Relaxed structures from a DFT study of the Σ53 (6-41)[11-2] symmetric tilt grain boundary in bcc Mo

They can include metastable forms and reference structures, such as a clean host or a free molecule. Learned potentials proposed many of the starting structures, and made any amorphous part.

One form of the boundary (Mo114), relaxed in r2SCAN:
114
Lattice="7.7178 0 0 -1.2863 9.3644 0 0 0 25.2146" pbc="T T T"
Mo -0.382 7.299 0.09
Mo 2.185 8.187 0.317
Mo 4.755 9.059 0.52
Mo 0.885 0.575 0.743
Mo 3.447 1.444 0.954
Mo 6.028 2.33 1.16
Mo 0.891 3.218 1.373
Mo 3.45 4.1 1.584
Mo 6.037 4.995 1.792
Mo 0.9 5.882 2.031
Mo 3.461 6.774 2.22
Mo 6.094 7.66 2.456
Mo 0.906 8.55 2.765
Mo 4.752 0.076 2.942
Mo 7.317 0.915 3.154
Mo 2.136 1.775 3.343
Mo 4.706 2.66 3.5
Mo -0.401 3.572 3.679
Mo 2.127 4.492 3.948
Mo 4.716 5.367 4.081
Mo -0.276 6.258 4.474
Mo 2.294 7.108 4.599
Mo 4.916 7.933 4.675
Mo -0.377 8.954 5.343
Mo 3.411 0.459 5.463
Mo 5.913 1.352 5.731
Mo 0.7 2.247 5.719
Mo 3.301 3.125 5.724
Mo 5.973 4.082 5.774
Mo 4.115 8.19 6.902
Mo 6.629 6.452 7.016
Mo 1.461 7.271 6.954
Mo 4.164 5.511 7.27
Mo 1.668 4.614 7.374
Mo 6.94 3.599 7.903
Mo 4.337 2.743 7.98
Mo 1.744 1.854 8.088
Mo 6.902 0.965 8.282
Mo 4.208 0.168 8.612
Mo 0.341 8.632 8.775
Mo 5.511 7.738 9.066
Mo 2.905 6.835 9.264
Mo 0.363 5.953 9.455
Mo 5.512 5.094 9.669
Mo 2.955 4.2 9.843
Mo 0.428 3.305 10.107
Mo 5.541 2.417 10.331
Mo 2.962 1.542 10.52
Mo 0.393 0.654 10.74
Mo 4.248 9.147 10.962
Mo 1.669 8.26 11.179
Mo -0.896 7.38 11.397
Mo 4.233 6.49 11.613
Mo 1.666 5.606 11.831
Mo 6.811 4.722 12.046
Mo 4.249 3.84 12.252
Mo 1.684 2.954 12.473
Mo 6.813 2.065 12.698
Mo 4.247 1.177 12.924
Mo 1.676 0.305 13.127
Mo 5.546 8.79 13.35
Mo 2.984 7.921 13.561
Mo 0.403 7.034 13.767
Mo 5.54 6.146 13.98
Mo 2.982 5.265 14.191
Mo 0.395 4.37 14.399
Mo 5.531 3.483 14.638
Mo 2.971 2.591 14.827
Mo 0.338 1.705 15.063
Mo 5.525 0.815 15.372
Mo 1.679 9.289 15.549
Mo -0.885 8.449 15.761
Mo 4.296 7.589 15.95
Mo 1.726 6.704 16.107
Mo 6.833 5.792 16.286
Mo 4.305 4.872 16.556
Mo 1.715 3.998 16.688
Mo 6.708 3.107 17.082
Mo 4.137 2.256 17.207
Mo 1.515 1.432 17.282
Mo 6.809 0.41 17.951
Mo 3.02 8.905 18.07
Mo 3.131 6.239 18.332
Mo 5.731 7.118 18.326
Mo 0.518 8.012 18.338
Mo 0.459 5.282 18.382
Mo 2.316 1.175 19.509
Mo 4.97 2.093 19.561
Mo -0.197 2.912 19.623
Mo 2.267 3.854 19.878
Mo 4.764 4.75 19.981
Mo -0.509 5.765 20.51
Mo 2.095 6.621 20.587
Mo 4.687 7.511 20.695
Mo -0.47 8.399 20.89
Mo 2.223 9.196 21.219
Mo 6.091 0.733 21.382
Mo 0.92 1.627 21.674
Mo 3.527 2.53 21.872
Mo 6.068 3.412 22.063
Mo 0.919 4.27 22.277
Mo 3.477 5.164 22.45
Mo 6.003 6.06 22.714
Mo 0.891 6.947 22.938
Mo 3.469 7.822 23.127
Mo 6.039 8.71 23.347
Mo 2.183 0.217 23.57
Mo 4.763 1.104 23.787
Mo 7.328 1.984 24.004
Mo 2.198 2.874 24.221
Mo 4.766 3.759 24.438
Mo -0.38 4.642 24.653
Mo 2.183 5.524 24.859
Mo 4.748 6.41 25.081

One form of the boundary (Mo116), relaxed in r2SCAN:
116
Lattice="7.7178 0 0 -1.2863 9.3644 0 0 0 25.5892" pbc="T T T"
Mo 1.456 6.135 0.108
Mo 4.048 7.024 0.33
Mo 6.615 7.906 0.556
Mo 1.466 8.786 0.77
Mo 5.331 0.304 0.959
Mo 0.169 1.196 1.183
Mo 2.743 2.081 1.388
Mo 5.345 2.979 1.625
Mo 0.186 3.864 1.872
Mo 2.748 4.747 2.063
Mo 5.32 5.612 2.295
Mo 0.163 6.477 2.514
Mo 2.736 7.36 2.706
Mo 5.326 8.244 2.92
Mo 0.153 9.121 3.117
Mo 4.042 0.661 3.303
Mo 6.615 1.562 3.557
Mo 1.467 2.463 3.746
Mo 4.097 3.319 3.927
Mo 6.622 4.234 4.339
Mo 1.463 5.122 4.513
Mo 4.012 5.95 4.751
Mo 6.542 6.796 4.951
Mo 1.406 7.703 5.058
Mo 4.023 8.615 5.19
Mo 0.106 0.211 5.459
Mo 2.72 1.055 5.542
Mo 5.504 1.973 6.025
Mo 0.379 2.824 6.123
Mo 3.091 3.597 6.161
Mo 0.011 5.651 7.275
Mo 2.583 6.496 7.322
Mo 5.131 7.467 7.273
Mo 0.041 8.303 7.254
Mo 2.713 9.251 7.267
Mo 5.176 4.878 7.524
Mo 2.275 3.981 8.368
Mo 4.806 2.268 8.537
Mo -0.35 3.075 8.476
Mo 2.322 1.328 8.778
Mo 7.523 0.439 8.896
Mo 3.756 8.82 9.4
Mo 1.15 7.948 9.502
Mo 6.28 7.065 9.612
Mo 3.725 6.192 9.827
Mo 1.076 5.37 10.102
Mo 6.227 4.485 10.272
Mo 3.669 3.591 10.553
Mo 1.064 2.679 10.781
Mo 6.227 1.799 10.972
Mo 3.658 0.941 11.179
Mo 1.094 0.047 11.359
Mo 4.994 8.522 11.613
Mo 2.385 7.628 11.843
Mo -0.186 6.742 12.044
Mo 4.966 5.864 12.246
Mo 2.394 4.987 12.471
Mo -0.187 4.104 12.693
Mo 4.975 3.229 12.902
Mo 2.383 2.34 13.125
Mo -0.184 1.458 13.351
Mo 4.965 0.578 13.564
Mo 1.101 9.06 13.754
Mo 6.262 8.169 13.977
Mo 3.689 7.283 14.183
Mo 1.087 6.385 14.419
Mo 6.246 5.5 14.666
Mo 3.683 4.618 14.858
Mo 1.112 3.753 15.089
Mo 6.269 2.887 15.309
Mo 3.696 2.004 15.5
Mo 1.105 1.121 15.715
Mo 6.279 0.243 15.912
Mo 2.389 8.704 16.098
Mo -0.183 7.803 16.351
Mo 4.965 6.901 16.541
Mo 2.335 6.045 16.721
Mo -0.191 5.131 17.134
Mo 4.968 4.242 17.307
Mo 2.419 3.414 17.546
Mo -0.11 2.568 17.746
Mo 5.025 1.661 17.852
Mo 2.409 0.749 17.985
Mo 3.711 8.309 18.336
Mo 6.325 9.154 18.254
Mo 0.928 7.391 18.819
Mo 6.052 6.54 18.917
Mo 3.34 5.767 18.956
Mo 6.39 1.062 20.048
Mo 3.719 0.113 20.062
Mo 1.301 1.897 20.067
Mo 3.848 2.868 20.116
Mo 6.421 3.714 20.069
Mo 1.255 4.486 20.318
Mo 4.156 5.384 21.163
Mo 6.781 6.289 21.271
Mo 1.625 7.096 21.331
Mo 4.109 8.036 21.572
Mo -1.091 8.925 21.691
Mo 2.675 0.545 22.195
Mo 5.281 1.417 22.297
Mo 0.152 2.299 22.407
Mo 2.706 3.173 22.621
Mo 5.355 3.995 22.897
Mo 0.205 4.879 23.066
Mo 2.762 5.773 23.348
Mo 5.367 6.685 23.575
Mo 0.204 7.565 23.767
Mo 2.774 8.423 23.974
Mo 5.338 9.318 24.154
Mo 1.437 0.842 24.408
Mo 4.047 1.737 24.638
Mo 6.617 2.623 24.838
Mo 1.465 3.5 25.04
Mo 4.038 4.378 25.266
Mo 6.618 5.26 25.488

One form of the boundary (Mo228), relaxed in r2SCAN:
228
Lattice="15.4356 0 0 -1.2863 9.3644 0 0 0 25.2047" pbc="T T T"
Mo 0.289 7.113 0.081
Mo 8.011 7.112 0.059
Mo 2.872 8 0.318
Mo 10.583 7.995 0.263
Mo 5.444 8.888 0.524
Mo 13.148 8.87 0.48
Mo 1.562 0.387 0.718
Mo 9.297 0.403 0.704
Mo 11.854 1.273 0.9
Mo 4.13 1.284 0.96
Mo 14.418 2.147 1.129
Mo 6.724 2.193 1.177
Mo 1.571 3.046 1.374
Mo 9.293 3.068 1.38
Mo 4.151 3.949 1.615
Mo 11.85 3.929 1.565
Mo 6.715 4.826 1.822
Mo 14.415 4.803 1.788
Mo 1.55 5.69 2.024
Mo 9.269 5.689 2.013
Mo 4.123 6.57 2.244
Mo 11.842 6.565 2.215
Mo -1.014 7.455 2.439
Mo 6.706 7.454 2.442
Mo 9.287 8.339 2.632
Mo 1.553 8.337 2.672
Mo 4.132 9.236 2.881
Mo 11.852 9.224 2.867
Mo 0.28 0.726 3.089
Mo 7.998 0.775 3.078
Mo 2.852 1.634 3.308
Mo 10.576 1.648 3.293
Mo 13.157 2.502 3.488
Mo 5.44 2.56 3.542
Mo 0.325 3.383 3.716
Mo 8.022 3.449 3.838
Mo 2.851 4.315 4.04
Mo 10.573 4.307 4.004
Mo 13.127 5.173 4.171
Mo 5.424 5.178 4.272
Mo 0.248 6.029 4.395
Mo 7.965 6.015 4.445
Mo 2.809 6.897 4.597
Mo 10.516 6.901 4.589
Mo 5.374 7.778 4.754
Mo 13.123 7.796 4.779
Mo 7.997 8.717 4.916
Mo 0.232 8.697 5.048
Mo 4.082 0.251 5.199
Mo 11.839 0.25 5.2
Mo 6.694 1.221 5.404
Mo 14.526 1.021 5.552
Mo 1.665 1.941 5.726
Mo 9.384 2.035 5.685
Mo 11.983 2.823 5.827
Mo 4.243 2.856 5.822
Mo 14.584 3.65 5.904
Mo 6.723 3.815 6.436
Mo 1.546 4.677 6.511
Mo 9.257 4.712 6.57
Mo 11.775 5.569 6.662
Mo 4.012 5.625 6.872
Mo 6.538 6.475 6.904
Mo 14.254 6.483 6.851
Mo 1.358 7.34 6.882
Mo 9.1 7.378 6.903
Mo 11.745 8.247 6.934
Mo 3.991 8.308 6.93
Mo 6.652 9.184 6.998
Mo 0.757 2.212 8.115
Mo 8.478 2.18 8.136
Mo 3.397 3.089 8.074
Mo 11.079 3.059 8.119
Mo 13.733 4.03 8.068
Mo 13.702 1.327 8.16
Mo 5.897 1.423 8.232
Mo 3.465 0.402 8.447
Mo 11.26 0.396 8.495
Mo -0.305 8.897 8.554
Mo 4.999 7.853 9.107
Mo 12.685 7.871 9.123
Mo 7.617 8.649 9.074
Mo 2.369 7.012 9.191
Mo 10.11 6.965 9.221
Mo 7.512 6.002 9.34
Mo -0.192 6.186 9.36
Mo 4.933 5.226 9.496
Mo 2.246 4.432 9.846
Mo 12.523 5.295 9.764
Mo 9.938 4.374 9.902
Mo -0.304 3.514 10.149
Mo 7.36 3.471 10.054
Mo 4.809 2.625 10.291
Mo 12.524 2.588 10.369
Mo 2.23 1.726 10.483
Mo 9.966 1.699 10.553
Mo 7.4 0.849 10.738
Mo 15.136 0.846 10.684
Mo 3.565 9.344 10.887
Mo 11.293 9.348 10.916
Mo 1.005 8.47 11.076
Mo 8.776 8.406 11.24
Mo 6.157 7.511 11.412
Mo 13.905 7.582 11.363
Mo 3.585 6.673 11.561
Mo 11.295 6.667 11.634
Mo 1.013 5.808 11.778
Mo 8.717 5.755 11.825
Mo 6.142 4.889 11.995
Mo 13.874 4.916 12.048
Mo 3.577 4.033 12.211
Mo 11.28 4.01 12.274
Mo 1.008 3.143 12.448
Mo 8.707 3.129 12.471
Mo 6.138 2.252 12.661
Mo 13.861 2.251 12.683
Mo 3.566 1.369 12.866
Mo 11.277 1.364 12.921
Mo 1.002 0.494 13.082
Mo 8.705 0.476 13.127
Mo 4.852 8.961 13.306
Mo 12.587 8.977 13.32
Mo 2.296 8.091 13.502
Mo 10.019 8.08 13.562
Mo -0.269 7.218 13.731
Mo 7.425 7.172 13.78
Mo 4.856 6.296 13.982
Mo 12.579 6.319 13.977
Mo 2.299 5.436 14.168
Mo 9.998 5.415 14.218
Mo 7.434 4.538 14.424
Mo -0.265 4.561 14.39
Mo 4.881 3.675 14.615
Mo 12.599 3.675 14.626
Mo 2.307 2.799 14.817
Mo 10.026 2.794 14.846
Mo 7.444 1.91 15.045
Mo 15.163 1.909 15.042
Mo 4.862 1.026 15.234
Mo 12.596 1.027 15.274
Mo 2.297 0.14 15.469
Mo 10.017 0.128 15.484
Mo 6.151 8.59 15.68
Mo 13.869 8.638 15.691
Mo 3.573 7.716 15.895
Mo 11.298 7.73 15.91
Mo 8.709 6.804 16.144
Mo 0.992 6.862 16.09
Mo 13.824 5.982 16.318
Mo 6.127 5.915 16.441
Mo 11.298 5.05 16.642
Mo 3.576 5.058 16.606
Mo 1.023 4.192 16.773
Mo 8.726 4.187 16.875
Mo 6.184 3.349 17.048
Mo 13.902 3.335 16.998
Mo 3.634 2.463 17.191
Mo 11.34 2.467 17.199
Mo 1.026 1.568 17.382
Mo 8.775 1.586 17.357
Mo 6.152 0.648 17.518
Mo 13.917 0.667 17.65
Mo 2.31 9.114 17.802
Mo 10.068 9.114 17.801
Mo 7.456 8.144 18.006
Mo -0.377 8.344 18.154
Mo 4.765 7.329 18.288
Mo 12.484 7.424 18.329
Mo 2.166 6.542 18.43
Mo 9.906 6.508 18.424
Mo -0.434 5.715 18.507
Mo 7.426 5.549 19.038
Mo 12.603 4.688 19.113
Mo 4.892 4.653 19.172
Mo 2.374 3.795 19.265
Mo 2.404 1.118 19.536
Mo 10.158 1.057 19.532
Mo 5.049 1.987 19.505
Mo 12.792 2.025 19.484
Mo -0.105 2.882 19.453
Mo 7.611 2.89 19.506
Mo 10.138 3.739 19.474
Mo 7.498 0.181 19.601
Mo 0.416 5.334 20.67
Mo 3.07 6.305 20.721
Mo 10.752 6.275 20.677
Mo 5.671 7.184 20.738
Mo 13.392 7.153 20.717
Mo 8.252 7.941 20.834
Mo 0.448 8.038 20.762
Mo 10.685 8.963 21.049
Mo 2.889 8.968 21.097
Mo 14.454 0.467 21.156
Mo 6.532 0.715 21.676
Mo 1.464 1.494 21.725
Mo 9.15 1.511 21.71
Mo 4.039 2.399 21.824
Mo 11.78 2.353 21.794
Mo 6.637 3.363 21.943
Mo 14.341 3.178 21.962
Mo 9.216 4.139 22.099
Mo 1.626 4.07 22.367
Mo 11.904 4.933 22.448
Mo 4.211 4.99 22.504
Mo 6.79 5.894 22.657
Mo 14.453 5.85 22.752
Mo 9.34 6.739 22.893
Mo 1.626 6.776 22.972
Mo 11.919 7.638 23.085
Mo 4.184 7.665 23.155
Mo -0.986 8.518 23.287
Mo 6.749 8.515 23.34
Mo 2.856 0.016 23.519
Mo 10.584 0.021 23.49
Mo 13.144 0.895 23.678
Mo 5.373 0.958 23.842
Mo 0.244 1.782 23.966
Mo 7.993 1.853 24.014
Mo 2.854 2.698 24.237
Mo 10.565 2.691 24.164
Mo 5.432 3.609 24.427
Mo 13.136 3.556 24.38
Mo 8.007 4.476 24.597
Mo 0.276 4.449 24.651
Mo 10.572 5.332 24.814
Mo 2.869 5.354 24.876
Mo 5.442 6.235 25.073
Mo 13.141 6.222 25.05

One form of the boundary (Mo116), relaxed in r2SCAN:
116
Lattice="7.7178 0 0 -1.2863 9.3644 0 0 0 25.5698" pbc="T T T"
Mo 6.131 6.378 0.077
Mo 0.977 7.257 0.277
Mo 3.594 8.164 0.516
Mo 6.13 9.048 0.786
Mo 2.26 0.569 0.977
Mo 4.83 1.421 1.208
Mo 7.372 2.285 1.378
Mo 2.231 3.162 1.54
Mo 4.847 4.086 1.759
Mo -0.325 4.985 2.029
Mo 2.254 5.867 2.159
Mo 4.917 6.748 2.493
Mo -0.247 7.592 2.653
Mo 2.373 8.432 2.754
Mo 6.111 0.062 3.316
Mo 0.917 0.948 3.446
Mo 3.419 1.835 3.713
Mo 5.942 2.721 3.784
Mo 0.829 3.577 3.802
Mo 3.466 4.511 3.876
Mo 6.391 5.328 4.739
Mo 3.833 6.936 4.95
Mo 1.427 8.715 4.942
Mo 1.25 6.058 4.957
Mo 6.458 7.881 4.953
Mo 1.783 3.135 6.037
Mo 4.381 3.967 5.985
Mo 6.883 2.28 6.13
Mo 4.291 1.349 6.317
Mo 1.531 0.58 6.699
Mo 5.356 9.04 6.856
Mo 2.801 8.111 7.076
Mo 0.187 7.192 7.209
Mo 5.382 6.354 7.41
Mo 2.837 5.49 7.641
Mo 0.308 4.605 7.802
Mo 5.508 3.685 8.159
Mo 2.893 2.812 8.362
Mo 0.307 1.939 8.563
Mo 5.441 1.03 8.775
Mo 2.865 0.152 8.985
Mo -1.003 8.632 9.192
Mo 4.148 7.75 9.409
Mo 1.561 6.866 9.611
Mo 6.723 5.986 9.827
Mo 4.147 5.119 10.055
Mo 1.581 4.235 10.244
Mo 6.745 3.348 10.48
Mo 4.157 2.452 10.713
Mo 1.574 1.565 10.933
Mo 6.728 0.677 11.151
Mo 2.871 9.164 11.364
Mo 0.307 8.285 11.564
Mo 5.457 7.414 11.775
Mo 2.872 6.526 11.996
Mo 0.293 5.642 12.215
Mo 5.455 4.763 12.42
Mo 2.868 3.874 12.633
Mo 0.3 2.986 12.862
Mo 5.454 2.107 13.062
Mo 2.837 1.201 13.301
Mo 0.301 0.317 13.571
Mo 4.171 8.795 13.762
Mo 1.601 7.944 13.993
Mo -0.94 7.08 14.162
Mo 4.2 6.203 14.325
Mo 1.584 5.278 14.544
Mo 6.756 4.38 14.814
Mo 4.177 3.498 14.943
Mo 1.514 2.617 15.278
Mo 6.679 1.772 15.437
Mo 4.058 0.932 15.539
Mo 0.32 9.302 16.101
Mo 5.515 8.416 16.231
Mo 3.013 7.53 16.498
Mo 5.603 5.787 16.587
Mo 0.49 6.643 16.569
Mo 2.965 4.853 16.661
Mo 0.041 4.036 17.524
Mo 5.004 0.65 17.727
Mo -0.026 1.483 17.738
Mo 2.598 2.428 17.735
Mo 5.181 3.306 17.741
Mo 2.05 5.398 18.77
Mo 4.649 6.229 18.822
Mo -0.452 7.084 18.914
Mo 2.141 8.015 19.102
Mo 4.9 8.784 19.484
Mo 1.075 0.325 19.641
Mo 3.631 1.253 19.861
Mo 6.245 2.172 19.994
Mo 1.049 3.01 20.194
Mo 3.594 3.874 20.426
Mo 6.124 4.759 20.587
Mo 0.923 5.679 20.944
Mo 3.538 6.553 21.147
Mo 6.125 7.426 21.348
Mo 0.991 8.335 21.559
Mo 3.566 9.213 21.77
Mo 7.435 0.732 21.977
Mo 2.283 1.615 22.194
Mo 4.871 2.498 22.395
Mo -0.292 3.378 22.612
Mo 2.285 4.245 22.84
Mo 4.851 5.129 23.029
Mo -0.314 6.016 23.265
Mo 2.275 6.912 23.497
Mo 4.857 7.799 23.718
Mo -0.296 8.688 23.936
Mo 3.561 0.2 24.148
Mo 6.124 1.08 24.349
Mo 0.974 1.951 24.56
Mo 3.56 2.838 24.781
Mo 6.138 3.722 25
Mo 0.976 4.601 25.205
Mo 3.564 5.49 25.417

The cleaved cell (Mo114), relaxed in r2SCAN:
114
Lattice="7.7178 0 0 -1.2863 9.3644 0 0 0 38.2146" pbc="T T F"
Mo 4.24 8.003 6.965
Mo 1.718 7.142 7.167
Mo 6.828 6.246 7.318
Mo 4.284 5.479 7.498
Mo 1.703 4.594 7.705
Mo 6.826 3.709 7.899
Mo 4.259 2.799 8.108
Mo 1.688 1.916 8.33
Mo 6.843 1.053 8.511
Mo 4.277 0.158 8.648
Mo 0.405 8.64 8.865
Mo 5.533 7.762 9.089
Mo 2.931 6.845 9.354
Mo 0.368 5.966 9.559
Mo 5.521 5.084 9.782
Mo 2.957 4.197 9.987
Mo 0.374 3.314 10.193
Mo 5.519 2.428 10.396
Mo 2.931 1.55 10.614
Mo 0.36 0.67 10.839
Mo 4.219 9.15 11.06
Mo 1.651 8.281 11.272
Mo -0.906 7.397 11.51
Mo 4.242 6.513 11.736
Mo 1.669 5.619 11.945
Mo 6.813 4.729 12.152
Mo 4.245 3.844 12.364
Mo 1.673 2.96 12.584
Mo 6.808 2.072 12.805
Mo 4.248 1.191 13.028
Mo 1.68 0.316 13.235
Mo 5.549 8.807 13.459
Mo 2.981 7.932 13.674
Mo 0.4 7.047 13.873
Mo 5.531 6.16 14.088
Mo 2.973 5.28 14.301
Mo 0.383 4.382 14.51
Mo 5.52 3.499 14.75
Mo 2.96 2.605 14.94
Mo 0.327 1.72 15.172
Mo 5.516 0.828 15.478
Mo 1.671 9.302 15.648
Mo -0.896 8.459 15.869
Mo 4.29 7.603 16.056
Mo 1.722 6.716 16.221
Mo 6.829 5.806 16.392
Mo 4.304 4.881 16.665
Mo 1.713 4.006 16.795
Mo 6.701 3.113 17.201
Mo 4.132 2.261 17.316
Mo 1.511 1.439 17.384
Mo 6.816 0.41 18.07
Mo 3.028 8.909 18.197
Mo 3.123 6.247 18.439
Mo 5.724 7.126 18.439
Mo 0.449 5.292 18.488
Mo 0.518 8.025 18.457
Mo 2.292 1.193 19.615
Mo 4.956 2.107 19.67
Mo -0.211 2.926 19.733
Mo 2.259 3.869 19.994
Mo 4.757 4.76 20.094
Mo -0.514 5.772 20.618
Mo 2.085 6.631 20.693
Mo 4.675 7.518 20.801
Mo -0.483 8.405 20.994
Mo 2.21 9.207 21.321
Mo 6.078 0.745 21.49
Mo 0.909 1.637 21.786
Mo 3.511 2.54 21.981
Mo 6.057 3.423 22.179
Mo 0.904 4.282 22.392
Mo 3.464 5.178 22.571
Mo 5.989 6.072 22.824
Mo 0.874 6.959 23.045
Mo 3.449 7.835 23.23
Mo 6.017 8.722 23.452
Mo 2.161 0.23 23.677
Mo 4.744 1.118 23.892
Mo 7.309 2.001 24.112
Mo 2.188 2.893 24.338
Mo 4.757 3.775 24.548
Mo -0.388 4.659 24.771
Mo 2.175 5.535 24.978
Mo 4.74 6.414 25.198
Mo -0.405 7.296 25.414
Mo 2.176 8.18 25.627
Mo 4.742 9.059 25.84
Mo 0.882 0.577 26.055
Mo 3.45 1.463 26.262
Mo 6.026 2.356 26.474
Mo 0.876 3.242 26.705
Mo 3.435 4.129 26.946
Mo 6.004 5 27.155
Mo 0.86 5.887 27.377
Mo 3.429 6.767 27.596
Mo 6.017 7.643 27.822
Mo 0.873 8.528 28.022
Mo 4.741 0.046 28.223
Mo 7.303 0.933 28.43
Mo 2.15 1.813 28.653
Mo 4.715 2.693 28.855
Mo -0.402 3.61 29.126
Mo 2.19 4.491 29.346
Mo 4.771 5.372 29.568
Mo -0.374 6.268 29.701
Mo 2.182 7.129 29.887
Mo 4.757 8.015 30.101
Mo -0.392 8.923 30.319
Mo 3.488 0.44 30.505
Mo 6.069 1.325 30.716
Mo 0.9 2.094 30.89
Mo 3.506 2.992 31.045
Mo 6.011 3.844 31.249

The cleaved cell (Mo114), relaxed in r2SCAN:
114
Lattice="7.7178 0 0 -1.2863 9.3644 0 0 0 38.2146" pbc="T T F"
Mo 5.629 6.72 6.818
Mo 5.549 4.097 7.318
Mo 3.041 3.082 7.529
Mo 0.391 2.158 7.671
Mo 5.612 1.375 7.851
Mo 3.037 0.521 8.078
Mo -0.839 9.008 8.173
Mo 4.307 8.066 8.422
Mo 1.708 7.221 8.672
Mo -0.837 6.35 8.838
Mo 4.261 5.44 9.001
Mo 1.711 4.56 9.268
Mo 6.829 3.699 9.466
Mo 4.251 2.78 9.701
Mo 1.658 1.896 9.914
Mo 6.812 1.013 10.142
Mo 4.247 0.154 10.374
Mo 0.402 8.608 10.543
Mo 5.547 7.738 10.776
Mo 2.951 6.866 10.974
Mo 0.41 5.958 11.24
Mo 5.541 5.091 11.433
Mo 2.971 4.201 11.636
Mo 0.402 3.313 11.88
Mo 5.558 2.444 12.105
Mo 2.986 1.544 12.303
Mo 0.412 0.659 12.524
Mo 4.268 9.151 12.748
Mo 1.7 8.265 12.958
Mo -0.869 7.385 13.166
Mo 4.271 6.504 13.38
Mo 1.694 5.627 13.59
Mo 6.841 4.737 13.824
Mo 4.268 3.852 14.031
Mo 1.691 2.97 14.248
Mo 6.819 2.08 14.478
Mo 4.255 1.19 14.699
Mo 1.686 0.321 14.9
Mo 5.553 8.804 15.121
Mo 2.99 7.93 15.336
Mo 0.413 7.049 15.546
Mo 5.553 6.165 15.751
Mo 3.001 5.283 15.968
Mo 0.41 4.387 16.165
Mo 5.549 3.497 16.412
Mo 2.984 2.604 16.607
Mo 0.352 1.714 16.839
Mo 5.54 0.822 17.142
Mo 1.696 9.301 17.325
Mo -0.87 8.458 17.541
Mo 4.315 7.605 17.73
Mo 1.743 6.717 17.884
Mo 6.847 5.805 18.067
Mo 4.317 4.887 18.334
Mo 1.731 4.008 18.466
Mo 6.726 3.119 18.842
Mo 4.15 2.269 18.976
Mo 1.524 1.442 19.054
Mo 6.826 0.419 19.736
Mo 3.038 8.918 19.847
Mo 3.141 6.261 20.105
Mo 5.742 7.129 20.103
Mo 0.533 8.033 20.12
Mo 0.477 5.304 20.158
Mo 2.322 1.2 21.28
Mo 4.978 2.117 21.33
Mo -0.191 2.931 21.39
Mo 2.273 3.875 21.659
Mo 4.764 4.77 21.773
Mo -0.511 5.787 22.274
Mo 2.098 6.648 22.364
Mo 4.685 7.536 22.47
Mo -0.47 8.419 22.678
Mo 2.223 9.225 22.994
Mo 6.089 0.762 23.162
Mo 0.916 1.648 23.441
Mo 3.519 2.554 23.649
Mo 6.065 3.437 23.833
Mo 0.915 4.292 24.045
Mo 3.477 5.189 24.23
Mo 6.007 6.083 24.495
Mo 0.894 6.964 24.699
Mo 3.479 7.851 24.893
Mo 6.047 8.735 25.121
Mo 2.193 0.242 25.352
Mo 4.773 1.127 25.57
Mo 7.335 2.011 25.78
Mo 2.2 2.894 25.991
Mo 4.767 3.781 26.205
Mo -0.385 4.664 26.426
Mo 2.183 5.554 26.625
Mo 4.74 6.435 26.85
Mo -0.416 7.325 27.085
Mo 2.157 8.194 27.297
Mo 4.73 9.078 27.523
Mo 0.868 0.595 27.752
Mo 3.457 1.474 27.968
Mo 6.034 2.361 28.167
Mo 0.894 3.244 28.373
Mo 3.458 4.129 28.579
Mo 6.022 5.011 28.802
Mo 0.871 5.89 29.004
Mo 3.468 6.807 29.271
Mo 6.057 7.685 29.488
Mo 0.92 8.566 29.718
Mo 4.779 0.099 29.846
Mo 7.345 0.959 30.035
Mo 2.201 1.842 30.252
Mo 4.769 2.753 30.465
Mo -0.351 3.636 30.654
Mo 2.227 4.523 30.864
Mo 4.764 5.295 31.04
Mo -0.342 6.189 31.193
Mo 2.162 7.044 31.397
